Relaxed structures: Cccm SrGa2Te4(010) on R-3m Ba2NF(0001)

1 cell of SrGa2Te4(010) on 6 of Ba2NF(0001), with [100] along [1-100]; the film is strained by +2.5% and +1.8% in the plane and −1.1% along its normal. The learned potential PET-MAD placed the film on the substrate, for up to three pairs of terminations. DFT then relaxed up to 6 Å on each side of the interface, with the rest of the substrate held and the rest of the film rigid, and the same atoms of each slab alone.

The interface (48 Ba, 24 F, 16 Ga, 24 N, 8 Sr and 32 Te atoms), relaxed in r2SCAN+rVV10:
152
Lattice="-5.9652 -3.444 0 5.9652 -10.332 0 0 0 64" pbc="T T F"
F 3.957 -11.487 7.559
F 1.969 -8.043 7.559
F -0.02 -4.599 7.559
Ba 3.915 -9.222 8.821
Ba 1.927 -5.778 8.821
Ba -0.062 -2.334 8.821
Ba 0.038 -9.168 8.914
Ba -1.95 -5.724 8.914
Ba -3.938 -2.28 8.914
N 1.975 -10.335 10.305
N -0.014 -6.891 10.305
N -2.002 -3.446 10.305
N 5.955 -10.326 10.537
N 3.967 -6.882 10.537
N 1.979 -3.438 10.537
Ba -0.024 -11.489 11.921
Ba 4.005 -11.459 11.879
Ba -2.013 -8.046 11.921
Ba 2.016 -8.015 11.879
Ba -4.001 -4.602 11.921
Ba 0.028 -4.571 11.879
F 0 -9.184 13.781
F 3.977 -9.184 13.781
F -1.988 -5.74 13.781
F 1.988 -5.74 13.781
F -3.977 -2.296 13.781
F 0 -2.296 13.781
Ba 1.988 -10.332 15.564
Ba 0 -6.888 15.564
Ba 3.977 -6.888 15.564
Ba -1.988 -3.444 15.564
Ba 1.988 -3.444 15.564
Ba 0 0 15.564
N 0 -11.48 17.066
N -1.988 -8.036 17.066
N 1.988 -8.036 17.066
N -3.977 -4.592 17.066
N 0 -4.592 17.066
N -1.988 -1.148 17.066
Ba 0 -9.184 18.568
Ba 3.977 -9.184 18.568
Ba -1.988 -5.74 18.568
Ba 1.988 -5.74 18.568
Ba -3.977 -2.296 18.568
Ba 0 -2.296 18.568
F 1.988 -10.332 20.351
F 0 -6.888 20.351
F 3.977 -6.888 20.351
F -1.988 -3.444 20.351
F 1.988 -3.444 20.351
F 0 0 20.351
Ba 0 -11.48 22.134
Ba -1.988 -8.036 22.134
Ba 1.988 -8.036 22.134
Ba -3.977 -4.592 22.134
Ba 0 -4.592 22.134
Ba -1.988 -1.148 22.134
N 0 -9.184 23.636
N 3.977 -9.184 23.636
N -1.988 -5.74 23.636
N 1.988 -5.74 23.636
N -3.977 -2.296 23.636
N 0 -2.296 23.636
Ba 1.988 -10.332 25.138
Ba 0 -6.888 25.138
Ba 3.977 -6.888 25.138
Ba -1.988 -3.444 25.138
Ba 1.988 -3.444 25.138
Ba 0 0 25.138
F 0 -11.48 26.921
F -1.988 -8.036 26.921
F 1.988 -8.036 26.921
F -3.977 -4.592 26.921
F 0 -4.592 26.921
F -1.988 -1.148 26.921
Ba -1.956 -5.759 28.622
Ba 2.009 -12.528 28.739
Ba -0.005 -2.292 28.696
Ba 0.011 -9.205 28.774
Ba 3.984 -9.174 28.782
Ba 1.974 -5.773 28.767
N -1.878 -3.478 30.109
N 1.968 -10.345 30.232
N -3.933 -6.899 30.203
N -0.056 -6.92 30.194
N 5.915 -10.27 30.263
N 3.91 -6.931 30.323
Ba -3.931 -4.525 31.507
Ba -1.999 -7.972 31.682
Ba -0.087 -4.598 31.744
Ba -0.037 -11.491 31.846
Ba 2.05 -8.081 31.819
Ba -1.858 -1.138 31.868
F 3.983 -9.234 33.016
F -2.221 -5.768 33.2
F 0.312 -2.333 33.178
Sr -3.944 -5.885 34.785
Te 2.176 -5.77 34.87
Te -4.087 -2.525 34.934
Te 0.198 -9.353 36.626
Ga 0.67 -6.781 36.822
Te 3.876 -9.299 36.865
Ga -2.57 -1.54 36.877
Ga -2.256 -8.545 37.026
Ga -5.595 -3.245 37.091
Te -1.8 -5.907 37.164
Te -0.102 -2.441 37.164
Te 2.082 -5.976 38.911
Te -3.946 -2.404 38.964
Sr 2.063 -9.362 39.882
Sr -0.919 -4.196 39.884
Te -0.819 -7.585 40.77
Te -1.022 -0.803 40.773
Ga -2.422 -8.504 42.656
Ga -5.379 -3.331 42.653
Te 1.044 -11.046 42.77
Te 3.082 -7.676 42.769
Te -2.878 -4.231 42.774
Te 1.043 -4.157 42.774
Ga 0.582 -6.774 42.885
Ga -2.42 -1.615 42.888
Te -1.019 -7.692 44.769
Te -0.814 -0.698 44.77
Sr -0.919 -11.084 45.657
Sr -3.902 -5.918 45.66
Te 2.164 -5.863 46.546
Te -4.005 -2.525 46.548
Ga 0.561 -6.782 48.431
Ga -2.396 -1.609 48.429
Te 0.1 -9.398 48.545
Te 4.027 -9.324 48.546
Te 0.105 -2.509 48.55
Te -1.939 -5.879 48.55
Ga -2.401 -8.496 48.661
Ga -5.403 -3.337 48.663
Te 1.963 -5.97 50.545
Te -3.797 -2.42 50.546
Sr 2.063 -9.362 51.433
Sr -0.919 -4.196 51.436
Te -0.947 -7.624 52.309
Te -0.885 -0.769 52.31
Te 1.24 -11.053 54.196
Ga -2.585 -8.459 54.206
Te 2.895 -7.678 54.2
Ga -5.213 -3.383 54.21
Ga 0.39 -6.773 54.429
Te -2.739 -4.199 54.425
Te 0.908 -4.2 54.418
Ga -2.222 -1.625 54.427
Sr -0.913 -11.087 56.443
Te -1.122 -7.795 56.355
Te -0.709 -0.609 56.358

The strained slab of Cccm SrGa2Te4(010) alone (16 Ga, 8 Sr and 32 Te atoms), relaxed in r2SCAN+rVV10:
56
Lattice="-5.9652 -3.444 0 5.9652 -10.332 0 0 0 35.84" pbc="T T F"
Sr -3.899 -5.928 7.069
Te 2.26 -5.787 7.212
Te -4.093 -2.626 7.214
Te 0.228 -9.362 9.136
Te 3.901 -9.38 9.137
Ga 0.744 -6.792 9.131
Ga -2.576 -1.619 9.131
Ga -2.249 -8.559 9.352
Te -1.768 -5.91 9.368
Ga -5.553 -3.298 9.351
Te -0.065 -2.503 9.368
Te -3.92 -2.462 11.248
Te 2.085 -5.95 11.25
Sr 2.064 -9.371 12.143
Sr -0.918 -4.205 12.146
Te -0.818 -7.595 13.032
Te -1.021 -0.813 13.034
Ga -2.421 -8.514 14.917
Ga -5.378 -3.341 14.915
Te 1.045 -11.055 15.032
Te 3.083 -7.686 15.031
Te -2.877 -4.24 15.036
Te 1.044 -4.166 15.036
Ga 0.582 -6.783 15.146
Ga -2.419 -1.625 15.149
Te -1.019 -7.701 17.031
Te -0.814 -0.708 17.032
Sr -0.918 -11.093 17.919
Sr -3.901 -5.927 17.921
Te 2.164 -5.873 18.808
Te -4.004 -2.535 18.81
Ga 0.561 -6.792 20.693
Ga -2.396 -1.619 20.69
Te 0.101 -9.408 20.806
Te 4.028 -9.333 20.808
Te -1.939 -5.888 20.812
Te 0.106 -2.518 20.811
Ga -2.4 -8.505 20.922
Ga -5.402 -3.347 20.925
Te 1.964 -5.979 22.806
Te -3.796 -2.43 22.807
Sr 2.064 -9.371 23.695
Sr -0.918 -4.205 23.697
Te -0.946 -7.634 24.57
Te -0.884 -0.778 24.572
Te 1.24 -11.062 26.458
Ga -2.584 -8.469 26.468
Te 2.896 -7.687 26.462
Ga -5.212 -3.392 26.471
Ga 0.391 -6.782 26.69
Te -2.739 -4.208 26.687
Te 0.909 -4.21 26.679
Ga -2.221 -1.634 26.688
Te -1.121 -7.804 28.616
Te -0.708 -0.618 28.619
Sr -0.912 -11.097 28.704
